Relaxed structures from a DFT study of the coincidence interface of Mo(110) with N-terminated TiN(111)

They can include metastable forms and reference structures, such as a clean host or a free molecule. Learned potentials proposed many of the starting structures, and made any amorphous part.

A slab (Mo83N52Ti39), relaxed in r2SCAN with the first 40 atoms held:
174
Lattice="7.2762 2.5725 0 -1.819 12.8626 0 0 0 33.1538" pbc="T T F"
Ti 1.447 0.794 12.623
Ti 1.125 11.125 12.619
Ti 2.544 13.684 12.6
Ti 5.472 13.695 12.589
Ti -0.108 3.313 12.696
Ti 2.827 3.326 12.658
Ti 5.783 3.336 12.651
Ti 4.223 5.902 12.719
Ti -0.28 8.522 12.708
Ti 4.052 11.103 12.652
Ti 1.272 5.947 12.781
Ti 2.655 8.497 12.818
Ti 5.615 8.504 12.763
N 1.364 2.379 13.831
N 4.292 2.438 13.79
N 1.12 12.861 13.85
N 5.439 15.36 13.792
N 2.763 4.922 13.933
N 5.657 4.893 13.946
N -0.099 4.889 13.981
N 4.308 7.502 14.016
N -0.326 10.363 13.955
N 2.532 10.395 14.002
N 5.403 10.395 14.042
N 4.077 12.933 13.95
N 1.118 7.726 14.15
Mo 1.327 3.854 15.257
Mo 4.039 3.883 15.281
Mo 5.771 6.43 15.303
Mo 2.882 6.502 15.285
Mo 1.113 11.383 15.341
Mo 5.625 13.909 15.328
Mo 6.667 3.718 15.439
Mo -0.511 8.806 15.412
Mo 3.935 11.397 15.374
Mo 2.918 13.994 15.396
Mo 2.06 1.147 15.454
Mo 0.17 6.25 15.515
Mo 4.79 8.903 15.498
Mo 2.164 9.014 15.592
N 1.363 2.517 6.732
N 4.303 2.509 6.72
N -0.303 10.194 6.746
N 1.09 12.779 6.716
N 4.032 12.771 6.728
N 5.425 15.36 6.713
N -0.177 5.085 6.791
N 2.76 5.092 6.771
N 5.698 5.095 6.752
N 1.23 7.635 6.801
N 4.164 7.646 6.8
N 2.635 10.194 6.769
N 5.572 10.199 6.788
Ti -0.105 1.63 7.496
Ti 2.834 1.625 7.486
Ti 1.299 4.211 7.544
Ti 4.235 4.208 7.517
Ti -0.384 11.912 7.493
Ti 2.557 11.912 7.51
Ti 5.498 11.915 7.535
Ti 3.953 14.485 7.487
Ti -0.235 6.782 7.598
Ti 2.702 6.785 7.592
Ti 5.639 6.787 7.573
Ti 1.163 9.346 7.564
Ti 4.103 9.35 7.586
N 1.431 0.797 9.02
N 5.765 3.375 9.036
N 2.553 13.647 9.019
N 5.496 13.635 9.033
N -0.118 3.372 9.09
N 2.819 3.378 9.063
N 1.287 5.933 9.13
N 4.218 5.938 9.115
N -0.246 8.486 9.111
N 2.691 8.492 9.133
N 5.624 8.498 9.134
N 1.158 11.056 9.058
N 4.092 11.054 9.086
Ti 1.371 2.463 10.158
Ti 4.319 2.473 10.164
Ti 5.703 5.048 10.179
Ti 2.757 5.055 10.215
Ti -0.304 10.199 10.198
Ti 2.641 10.195 10.231
Ti 1.104 12.767 10.167
Ti 4.033 12.771 10.177
Ti 5.438 15.337 10.163
Ti -0.17 5.066 10.273
Ti 1.246 7.635 10.308
Ti 4.174 7.643 10.302
Ti 5.589 10.204 10.264
N -0.067 1.633 11.409
N 2.872 1.64 11.386
N 4.272 4.203 11.44
N -0.345 11.934 11.389
N 2.589 11.935 11.42
N 3.992 14.505 11.382
N 1.329 4.203 11.486
N -0.211 6.777 11.546
N 5.669 6.769 11.513
N 1.194 9.358 11.507
N 4.12 9.352 11.543
N 5.525 11.935 11.456
N 2.729 6.772 11.551
Mo 0.258 2.511 17.589
Mo 2.981 2.506 17.55
Mo 5.727 2.488 17.553
Mo 2.098 5.073 17.6
Mo 4.806 5.09 17.596
Mo -0.624 12.755 17.585
Mo 2.093 12.762 17.619
Mo 4.816 12.761 17.628
Mo -0.644 5.045 17.68
Mo 1.178 7.621 17.704
Mo 3.91 7.616 17.695
Mo 0.254 10.207 17.665
Mo 3 10.23 17.73
Mo 5.719 10.216 17.703
Mo 2.083 1.206 19.837
Mo 1.202 3.77 19.848
Mo 3.923 3.774 19.834
Mo 6.641 3.776 19.829
Mo 0.274 6.337 19.891
Mo 3.009 6.341 19.874
Mo 5.74 6.336 19.867
Mo -0.659 8.914 19.886
Mo 2.079 8.919 19.904
Mo 4.817 8.911 19.905
Mo -1.58 11.502 19.861
Mo 1.145 11.498 19.873
Mo 3.881 11.502 19.887
Mo 2.977 14.069 19.856
Mo 0.259 2.485 22.07
Mo 2.983 2.487 22.087
Mo 5.709 2.481 22.091
Mo 2.093 5.046 22.094
Mo -0.638 5.054 22.096
Mo 4.813 5.055 22.073
Mo 1.181 7.629 22.103
Mo 3.91 7.627 22.108
Mo 0.267 10.216 22.09
Mo 2.995 10.208 22.095
Mo 5.722 10.216 22.109
Mo -0.652 12.786 22.074
Mo 2.086 12.805 22.091
Mo 4.816 12.79 22.094
Mo 2.103 1.189 24.307
Mo 1.193 3.779 24.318
Mo 3.94 3.765 24.335
Mo 6.64 3.793 24.256
Mo 0.268 6.345 24.344
Mo 3.001 6.346 24.348
Mo -0.661 8.913 24.323
Mo -1.575 11.521 24.327
Mo 1.16 11.481 24.266
Mo 3.864 11.507 24.342
Mo 5.745 6.346 24.357
Mo 2.065 8.918 24.363
Mo 4.81 8.913 24.351
Mo 2.994 14.067 24.358
Mo 0.359 2.442 26.443
Mo 3.067 2.568 26.387
Mo 2.106 5.072 26.439
Mo 4.88 5.053 26.413
Mo 0.165 10.244 26.45
Mo 2.927 10.212 26.416
Mo 5.702 10.189 26.44
Mo 4.742 12.684 26.402
Mo -0.631 5.048 26.467
Mo 1.167 7.64 26.466
Mo 3.907 7.63 26.464
Mo 0.605 12.743 26.594
Mo 5.357 15.385 26.597

A slab (Mo83N52Ti39), relaxed in r2SCAN with the first 40 atoms held:
174
Lattice="7.2762 2.5725 0 -1.819 12.8626 0 0 0 32.1288" pbc="T T F"
Ti 1.447 0.794 13.892
Ti 2.827 3.326 13.926
Ti 5.783 3.336 13.92
Ti 1.125 11.125 13.887
Ti 4.052 11.103 13.92
Ti 2.544 13.684 13.868
Ti 5.472 13.695 13.858
Ti -0.108 3.313 13.964
Ti 1.272 5.947 14.05
Ti 4.223 5.902 13.987
Ti -0.28 8.522 13.977
Ti 5.615 8.504 14.031
Ti 2.655 8.497 14.086
N 1.364 2.379 15.1
N 4.292 2.438 15.059
N 1.12 12.861 15.118
N 5.439 15.36 15.06
N -0.099 4.889 15.25
N 2.763 4.922 15.202
N 5.657 4.893 15.214
N -0.326 10.363 15.224
N 4.077 12.933 15.219
N 4.308 7.502 15.284
N 2.532 10.395 15.271
N 5.403 10.395 15.311
N 1.118 7.726 15.418
Mo 1.327 3.854 16.525
Mo 4.039 3.883 16.55
Mo 5.771 6.43 16.572
Mo 2.882 6.502 16.554
Mo 1.113 11.383 16.609
Mo 3.935 11.397 16.643
Mo 5.625 13.909 16.597
Mo 2.06 1.147 16.723
Mo 6.667 3.718 16.708
Mo -0.511 8.806 16.681
Mo 2.918 13.994 16.665
Mo 0.17 6.25 16.784
Mo 4.79 8.903 16.767
Mo 2.164 9.014 16.861
Mo 1.477 0.795 6.557
Mo -0.079 3.371 6.561
Mo 2.865 3.372 6.557
Mo 5.81 3.37 6.554
Mo 1.317 5.933 6.579
Mo 4.256 5.94 6.57
Mo -0.212 8.49 6.587
Mo 2.723 8.493 6.586
Mo 5.657 8.499 6.583
Mo 1.195 11.072 6.576
Mo 4.13 11.062 6.584
Mo 5.537 13.65 6.566
Mo 2.601 13.652 6.559
N 1.403 2.517 7.777
N 4.346 2.516 7.771
N -0.144 5.072 7.808
N 2.797 5.081 7.798
N 5.737 5.086 7.785
N 1.262 7.632 7.818
N 4.198 7.638 7.815
N -0.268 10.204 7.796
N 2.666 10.198 7.806
N 5.604 10.199 7.814
N -1.807 12.803 7.772
N 1.136 12.797 7.777
N 4.075 12.786 7.784
Ti -0.059 1.666 9.036
Ti 2.881 1.665 9.022
Ti -0.329 11.933 9.012
Ti 2.609 11.92 9.024
Ti 5.542 11.916 9.05
Ti 4.006 14.513 9.013
Ti 1.339 4.226 9.065
Ti 4.278 4.233 9.051
Ti -0.195 6.777 9.087
Ti 2.744 6.784 9.087
Ti 5.677 6.787 9.08
Ti 1.205 9.344 9.071
Ti 4.142 9.347 9.079
N 1.446 0.781 10.202
N 2.835 3.361 10.232
N 5.779 3.356 10.212
N 1.163 11.063 10.233
N 2.564 13.644 10.202
N 5.503 13.639 10.214
N -0.107 3.366 10.254
N 1.285 5.934 10.28
N 4.224 5.937 10.272
N -0.242 8.485 10.27
N 2.689 8.488 10.283
N 5.623 8.498 10.284
N 4.097 11.058 10.252
Ti 1.381 2.488 11.467
Ti 4.33 2.503 11.467
Ti 2.774 5.054 11.512
Ti 5.717 5.059 11.485
Ti -0.292 10.199 11.507
Ti 2.651 10.196 11.534
Ti 1.117 12.781 11.47
Ti 4.048 12.774 11.486
Ti 5.452 15.365 11.464
Ti -0.161 5.052 11.551
Ti 1.248 7.626 11.584
Ti 4.177 7.632 11.576
Ti 5.594 10.2 11.556
N -0.063 1.636 12.689
N 2.88 1.642 12.664
N 4.274 4.207 12.718
N -0.341 11.938 12.668
N 2.593 11.937 12.698
N 5.53 11.929 12.731
N 3.999 14.51 12.659
N 1.324 4.209 12.76
N -0.208 6.771 12.816
N 2.726 6.773 12.818
N 5.666 6.772 12.783
N 1.199 9.349 12.78
N 4.122 9.343 12.814
Mo 2.978 2.509 18.819
Mo 5.724 2.489 18.819
Mo 0.257 2.513 18.853
Mo 2.099 5.073 18.87
Mo 4.808 5.093 18.867
Mo 0.247 10.204 18.932
Mo -0.627 12.755 18.859
Mo 2.087 12.758 18.888
Mo 4.811 12.756 18.902
Mo -0.644 5.047 18.954
Mo 1.175 7.621 18.976
Mo 3.909 7.614 18.962
Mo 2.991 10.226 19
Mo 5.715 10.212 18.972
Mo 2.076 1.205 21.102
Mo 1.194 3.767 21.124
Mo 3.916 3.771 21.107
Mo 6.636 3.773 21.103
Mo 5.735 6.333 21.138
Mo -1.585 11.498 21.128
Mo 1.142 11.499 21.149
Mo 2.971 14.068 21.117
Mo 0.269 6.337 21.165
Mo 3.002 6.339 21.15
Mo -0.659 8.919 21.163
Mo 2.075 8.919 21.175
Mo 4.811 8.915 21.18
Mo 3.882 11.5 21.159
Mo 0.267 2.484 23.362
Mo 2.99 2.487 23.366
Mo 5.715 2.492 23.367
Mo -0.64 5.051 23.382
Mo 2.089 5.051 23.373
Mo 4.817 5.054 23.364
Mo 1.172 7.629 23.391
Mo 3.904 7.624 23.387
Mo 0.252 10.213 23.383
Mo 2.983 10.212 23.391
Mo 5.716 10.207 23.391
Mo -0.656 12.784 23.369
Mo 2.069 12.788 23.367
Mo 4.799 12.785 23.376
Mo 2.079 1.2 25.49
Mo 1.172 3.77 25.497
Mo 3.897 3.768 25.496
Mo 6.62 3.773 25.487
Mo 0.267 6.34 25.508
Mo 2.998 6.338 25.502
Mo 5.723 6.34 25.503
Mo -0.66 8.92 25.505
Mo 2.073 8.915 25.51
Mo 4.809 8.917 25.506
Mo -1.564 11.496 25.499
Mo 1.158 11.492 25.504
Mo 3.886 11.496 25.506
Mo 2.988 14.065 25.49

A slab (Mo84N52Ti39), relaxed in r2SCAN with the first 40 atoms held:
175
Lattice="7.2762 2.5725 0 -1.819 12.8626 0 0 0 33.0596" pbc="T T F"
Ti 1.447 0.794 12.623
Ti 1.125 11.125 12.619
Ti 2.544 13.684 12.6
Ti 5.472 13.695 12.589
Ti -0.108 3.313 12.696
Ti 2.827 3.326 12.658
Ti 5.783 3.336 12.651
Ti 4.223 5.902 12.719
Ti -0.28 8.522 12.708
Ti 4.052 11.103 12.652
Ti 1.272 5.947 12.781
Ti 2.655 8.497 12.818
Ti 5.615 8.504 12.763
N 1.364 2.379 13.831
N 4.292 2.438 13.79
N 1.12 12.861 13.85
N 5.439 15.36 13.792
N 2.763 4.922 13.933
N 5.657 4.893 13.946
N -0.099 4.889 13.981
N 4.308 7.502 14.016
N -0.326 10.363 13.955
N 2.532 10.395 14.002
N 5.403 10.395 14.042
N 4.077 12.933 13.95
N 1.118 7.726 14.15
Mo 1.327 3.854 15.257
Mo 4.039 3.883 15.281
Mo 5.771 6.43 15.303
Mo 2.882 6.502 15.285
Mo 1.113 11.383 15.341
Mo 5.625 13.909 15.328
Mo 6.667 3.718 15.439
Mo -0.511 8.806 15.412
Mo 3.935 11.397 15.374
Mo 2.918 13.994 15.396
Mo 2.06 1.147 15.454
Mo 0.17 6.25 15.515
Mo 4.79 8.903 15.498
Mo 2.164 9.014 15.592
N 1.363 2.517 6.732
N 4.303 2.509 6.72
N -0.302 10.195 6.746
N 1.091 12.779 6.716
N 4.033 12.771 6.728
N 5.425 15.36 6.713
N -0.176 5.085 6.791
N 2.76 5.092 6.771
N 5.698 5.095 6.752
N 1.23 7.635 6.801
N 4.165 7.646 6.8
N 2.636 10.194 6.769
N 5.572 10.199 6.788
Ti -0.104 1.63 7.496
Ti 2.834 1.625 7.487
Ti 1.299 4.211 7.544
Ti 4.235 4.208 7.517
Ti -0.383 11.912 7.494
Ti 2.558 11.912 7.511
Ti 5.499 11.915 7.535
Ti 3.953 14.485 7.487
Ti -0.235 6.782 7.599
Ti 2.702 6.784 7.592
Ti 5.639 6.787 7.573
Ti 1.163 9.346 7.564
Ti 4.104 9.35 7.586
N 1.431 0.797 9.02
N 5.766 3.375 9.036
N 2.553 13.647 9.02
N 5.496 13.636 9.034
N -0.118 3.371 9.09
N 2.819 3.378 9.063
N 1.287 5.933 9.13
N 4.218 5.938 9.115
N -0.246 8.486 9.111
N 2.691 8.492 9.133
N 5.624 8.498 9.134
N 1.158 11.056 9.058
N 4.092 11.054 9.086
Ti 1.371 2.463 10.159
Ti 4.32 2.473 10.164
Ti 5.703 5.048 10.179
Ti 2.757 5.055 10.214
Ti -0.304 10.2 10.198
Ti 2.641 10.195 10.231
Ti 1.104 12.767 10.167
Ti 4.034 12.771 10.177
Ti 5.438 15.337 10.163
Ti -0.17 5.066 10.273
Ti 1.246 7.635 10.308
Ti 4.174 7.643 10.301
Ti 5.589 10.204 10.265
N -0.066 1.633 11.41
N 2.873 1.64 11.386
N 4.272 4.203 11.44
N -0.345 11.934 11.389
N 2.589 11.935 11.42
N 3.993 14.505 11.382
N 1.329 4.204 11.486
N -0.211 6.777 11.546
N 5.669 6.769 11.513
N 1.194 9.358 11.508
N 4.12 9.352 11.543
N 5.525 11.935 11.456
N 2.729 6.772 11.55
Mo 0.26 2.513 17.586
Mo 2.981 2.51 17.553
Mo 5.728 2.489 17.552
Mo 2.099 5.075 17.598
Mo 4.807 5.092 17.595
Mo -0.624 12.754 17.589
Mo 2.092 12.76 17.618
Mo 4.815 12.759 17.63
Mo -0.643 5.045 17.683
Mo 1.178 7.623 17.708
Mo 3.912 7.614 17.692
Mo 0.253 10.206 17.663
Mo 2.997 10.23 17.729
Mo 5.718 10.213 17.7
Mo 2.081 1.208 19.83
Mo 3.92 3.772 19.832
Mo 6.64 3.774 19.831
Mo 2.976 14.07 19.845
Mo 1.198 3.766 19.852
Mo 0.275 6.337 19.891
Mo 3.009 6.338 19.877
Mo 5.74 6.333 19.865
Mo -0.656 8.92 19.89
Mo 2.079 8.919 19.901
Mo 4.816 8.914 19.906
Mo -1.579 11.501 19.854
Mo 1.147 11.502 19.874
Mo 3.886 11.501 19.884
Mo 0.273 2.483 22.081
Mo 2.996 2.489 22.085
Mo 5.72 2.494 22.085
Mo -0.633 5.052 22.096
Mo 2.096 5.051 22.088
Mo 4.822 5.053 22.081
Mo 1.178 7.631 22.103
Mo 3.91 7.627 22.1
Mo 0.257 10.218 22.097
Mo 2.987 10.214 22.102
Mo 5.722 10.21 22.103
Mo -0.652 12.786 22.087
Mo 2.076 12.793 22.085
Mo 4.804 12.789 22.09
Mo 2.084 1.204 24.327
Mo 1.179 3.772 24.333
Mo 3.906 3.772 24.331
Mo 6.631 3.775 24.327
Mo 0.269 6.345 24.338
Mo 2.999 6.344 24.335
Mo 5.728 6.343 24.335
Mo -0.647 8.922 24.336
Mo 2.084 8.92 24.339
Mo 4.815 8.919 24.338
Mo -1.556 11.498 24.333
Mo 1.17 11.497 24.335
Mo 3.899 11.497 24.336
Mo 2.993 14.068 24.329
Mo 0.272 2.49 26.454
Mo 2.997 2.489 26.451
Mo 5.724 2.49 26.453
Mo -0.639 5.061 26.455
Mo 2.092 5.062 26.454
Mo 4.82 5.063 26.453
Mo 1.178 7.635 26.453
Mo 3.908 7.635 26.455
Mo 0.262 10.209 26.453
Mo 2.992 10.207 26.455
Mo 5.722 10.207 26.454
Mo -0.649 12.781 26.452
Mo 2.081 12.781 26.454
Mo 4.807 12.778 26.453
